Relaxed crystal structures

KNiP3O9 (R3), relaxed in r2SCAN:
{"group": "R3", "cell": {"a": 10.085, "c": 6.965}, "sites": [["K", "3a", 0, 0, 0], ["Ni", "3a", 0, 0, 0.4924], ["P", "9b", 0.1053, 0.7617, 0.3594], ["O", "9b", 0.0541, 0.7016, 0.5744], ["O", "9b", 0.078, 0.8905, 0.3163], ["O", "9b", 0.1878, 0.0726, 0.6668]]}

Mn4NiSiP4 (I-42m), relaxed in r2SCAN:
{"group": "I-42m", "cell": {"a": 5.481, "c": 10.756}, "sites": [["Ni", "2a", 0, 0, 0], ["Si", "2b", 0, 0, 0.5], ["Mn", "4d", 0, 0.5, 0.25], ["Mn", "4e", 0, 0, 0.243], ["P", "8i", 0.2527, 0.2527, 0.1135]]}

SrMn2NiP2 (P-3m1), relaxed in r2SCAN:
{"group": "P-3m1", "cell": {"a": 4.05, "c": 7.062}, "sites": [["Sr", "1a", 0, 0, 0], ["Ni", "1b", 0, 0, 0.5], ["Mn", "2d", "1/3", "2/3", 0.6274], ["P", "2d", "1/3", "2/3", 0.2908]]}

K4Mn3NiP4 (P-42m), relaxed in r2SCAN:
{"group": "P-42m", "cell": {"a": 5.875, "c": 7.681}, "sites": [["Ni", "1a", 0, 0, 0], ["Mn", "1d", 0.5, 0.5, 0], ["Mn", "2e", 0.5, 0, 0], ["P", "4n", 0.2415, 0.2415, 0.1636], ["K", "4n", 0.249, 0.249, 0.6511]]}

BaNi2(PO4)2 (R-3), relaxed in r2SCAN:
{"group": "R-3", "cell": {"a": 4.796, "c": 23.411}, "sites": [["Ba", "3a", 0, 0, 0], ["Ni", "6c", 0, 0, 0.1686], ["P", "6c", 0, 0, 0.427], ["O", "6c", 0, 0, 0.3623], ["O", "18f", 0.0298, 0.3547, 0.1151]]}

NiCoO(PO4) (C2/c), relaxed in r2SCAN:
{"group": "C2/c", "cell": {"a": 7.381, "b": 7.426, "c": 6.987, "beta": 122.31}, "sites": [["Co", "4a", 0, 0, 0], ["Ni", "4c", 0.25, 0.25, 0], ["P", "4e", 0, 0.3691, 0.25], ["O", "4e", 0, 0.8915, 0.25], ["O", "8f", 0.3063, 0.9962, 0.1321], ["O", "8f", 0.0307, 0.2484, 0.0911]]}

NiMoO(PO4) (C2/c), relaxed in r2SCAN:
{"group": "C2/c", "cell": {"a": 7.738, "b": 7.733, "c": 7.26, "beta": 122.31}, "sites": [["Mo", "4a", 0, 0, 0], ["Ni", "4c", 0.25, 0.25, 0], ["P", "4e", 0, 0.3759, 0.25], ["O", "4e", 0, 0.8678, 0.25], ["O", "8f", 0.3151, 0.9939, 0.1091], ["O", "8f", 0.0547, 0.2582, 0.1174]]}
